Relaxed structures: P-3m1 ZrTe2(0001) on P63/mmc K3As(10-10)

9 cells of ZrTe2(0001) on 2 of K3As(10-10), with [2-1-10] along [1-210]; the film is strained by −1.9% and −3.8% in the plane and +2.3% along its normal. The learned potential PET-MAD placed the film on the substrate, for up to three pairs of terminations. DFT then relaxed up to 6 Å on each side of the interface, with the rest of the substrate held and the rest of the film rigid, and the same atoms of each slab alone.

The interface (20 As, 60 K, 36 Te and 18 Zr atoms), relaxed in r2SCAN+rVV10:
134
Lattice="-11.5095 0 0 -5.7547 -10.17 0 0 0 51.2" pbc="T T F"
K -8.633 -2.538 6.692
K -2.878 -2.538 6.692
K -11.515 -9.411 8.292
K -5.76 -9.411 8.292
K -11.517 -5.848 8.289
K -5.762 -5.848 8.289
As -11.519 -2.545 8.512
As -5.764 -2.545 8.512
As -14.395 -7.634 9.911
As -8.641 -7.634 9.911
K -8.644 -4.262 10.074
K -2.889 -4.262 10.074
K -8.638 -0.826 10.081
K -2.883 -0.826 10.081
K -11.514 -7.631 11.627
K -5.76 -7.631 11.627
K -11.512 -2.551 11.781
K -5.757 -2.551 11.781
K -14.387 -9.337 13.361
K -8.632 -9.337 13.361
K -14.387 -5.918 13.361
K -8.632 -5.918 13.361
As -8.632 -2.542 13.361
As -2.877 -2.542 13.361
As -11.51 -7.628 15.022
As -5.755 -7.628 15.022
K -11.509 -4.252 15.022
K -5.755 -4.252 15.022
K -11.509 -0.833 15.022
K -5.755 -0.833 15.022
K -14.387 -7.628 16.683
K -8.632 -7.628 16.683
K -8.632 -2.542 16.683
K -2.877 -2.542 16.683
K -11.51 -9.337 18.345
K -5.755 -9.337 18.345
K -11.509 -5.918 18.345
K -5.755 -5.918 18.345
As -11.509 -2.542 18.345
As -5.755 -2.542 18.345
As -14.387 -7.628 20.006
As -8.632 -7.628 20.006
K -8.632 -4.252 20.006
K -2.877 -4.252 20.006
K -8.632 -0.833 20.006
K -2.877 -0.833 20.006
K -11.51 -7.628 21.667
K -5.755 -7.628 21.667
K -11.509 -2.542 21.667
K -5.755 -2.542 21.667
K -14.387 -9.337 23.328
K -8.632 -9.337 23.328
K -14.387 -5.918 23.328
K -8.632 -5.918 23.328
As -8.632 -2.542 23.328
As -2.877 -2.542 23.328
As -11.51 -7.628 24.99
As -5.755 -7.628 24.99
K -11.509 -4.252 24.99
K -5.755 -4.252 24.99
K -11.509 -0.833 24.99
K -5.755 -0.833 24.99
K -14.385 -7.593 26.567
K -8.626 -7.633 26.564
K -8.561 -2.522 27.018
K -2.958 -2.513 26.997
As -11.526 -2.604 28.194
K -5.742 -9.521 28.334
K -11.516 -9.403 28.334
K -5.751 -5.96 28.344
K -11.475 -5.849 28.294
As -5.752 -2.597 28.711
As -14.379 -7.724 29.708
As -8.62 -7.718 29.709
K -8.194 -4.573 30.909
K -3.208 -4.543 30.853
K -8.179 -0.694 30.914
K -3.319 -0.687 30.904
K -11.501 -7.286 31.429
K -5.741 -8.164 31.474
Te -11.501 -9.484 33.943
Te -13.447 -6.034 33.941
Te -9.56 -6.035 33.943
Te -11.502 -2.649 33.891
Te -7.658 -2.648 33.936
Te -3.835 -2.649 33.93
Te -15.315 -9.432 33.952
Te -7.685 -9.434 33.95
Te -5.746 -5.976 33.955
Zr -15.342 -7.186 35.787
Zr -11.499 -7.175 35.754
Zr -7.656 -7.187 35.787
Zr -13.399 -3.772 35.772
Zr -9.602 -3.772 35.773
Zr -5.743 -3.768 35.812
Zr -11.497 -0.425 35.767
Zr -7.674 -0.414 35.796
Zr -3.813 -0.418 35.795
Te -13.402 -8.312 37.572
Te -9.575 -8.314 37.571
Te -5.736 -8.329 37.578
Te -11.489 -4.939 37.576
Te -7.661 -4.924 37.574
Te -3.805 -4.924 37.578
Te -9.58 -1.545 37.596
Te -5.732 -1.526 37.605
Te -1.888 -1.543 37.598
Te -15.308 -9.451 40.77
Te -11.472 -9.451 40.77
Te -7.635 -9.451 40.77
Te -13.39 -6.061 40.77
Te -9.554 -6.061 40.77
Te -5.717 -6.061 40.77
Te -11.472 -2.671 40.77
Te -7.635 -2.671 40.77
Te -3.799 -2.671 40.77
Zr -15.312 -7.207 42.591
Zr -11.475 -7.207 42.591
Zr -7.639 -7.207 42.591
Zr -13.393 -3.817 42.591
Zr -9.557 -3.817 42.591
Zr -5.72 -3.817 42.591
Zr -11.475 -0.427 42.591
Zr -7.639 -0.427 42.591
Zr -3.802 -0.427 42.591
Te -13.39 -8.344 44.417
Te -9.554 -8.344 44.417
Te -5.717 -8.344 44.417
Te -11.472 -4.954 44.417
Te -7.636 -4.954 44.417
Te -3.799 -4.954 44.417
Te -9.554 -1.564 44.417
Te -5.717 -1.564 44.417
Te -1.881 -1.564 44.417

The strained slab of P-3m1 ZrTe2(0001) alone (36 Te and 18 Zr atoms), relaxed in r2SCAN+rVV10:
54
Lattice="-11.5095 0 0 -5.7547 -10.17 0 0 0 24" pbc="T T F"
Te -15.334 -9.434 6.719
Te -11.498 -9.432 6.717
Te -7.661 -9.433 6.718
Te -13.416 -6.043 6.719
Te -9.579 -6.043 6.718
Te -5.743 -6.044 6.719
Te -11.498 -2.653 6.717
Te -7.662 -2.652 6.718
Te -3.825 -2.652 6.718
Zr -15.338 -7.195 8.546
Zr -11.502 -7.192 8.546
Zr -7.663 -7.196 8.545
Zr -13.418 -3.803 8.545
Zr -9.58 -3.806 8.545
Zr -5.744 -3.803 8.545
Zr -11.501 -0.417 8.546
Zr -7.664 -0.413 8.545
Zr -3.83 -0.412 8.546
Te -13.417 -8.322 10.369
Te -9.58 -8.322 10.369
Te -5.744 -8.322 10.369
Te -11.499 -4.932 10.368
Te -7.662 -4.931 10.368
Te -3.825 -4.932 10.368
Te -9.579 -1.542 10.368
Te -5.743 -1.542 10.368
Te -1.908 -1.542 10.369
Te -15.331 -9.467 13.635
Te -11.495 -9.467 13.635
Te -7.658 -9.467 13.635
Te -13.413 -6.077 13.635
Te -9.576 -6.077 13.635
Te -5.74 -6.077 13.635
Te -11.495 -2.687 13.635
Te -7.658 -2.687 13.635
Te -3.822 -2.687 13.635
Zr -15.334 -7.223 15.456
Zr -11.498 -7.223 15.456
Zr -7.661 -7.223 15.456
Zr -13.416 -3.833 15.456
Zr -9.58 -3.833 15.456
Zr -5.743 -3.833 15.456
Zr -11.498 -0.443 15.456
Zr -7.661 -0.443 15.456
Zr -3.825 -0.443 15.456
Te -13.413 -8.36 17.283
Te -9.577 -8.36 17.283
Te -5.74 -8.36 17.283
Te -11.495 -4.97 17.283
Te -7.658 -4.97 17.283
Te -3.822 -4.97 17.283
Te -9.577 -1.58 17.283
Te -5.74 -1.58 17.283
Te -1.904 -1.58 17.283
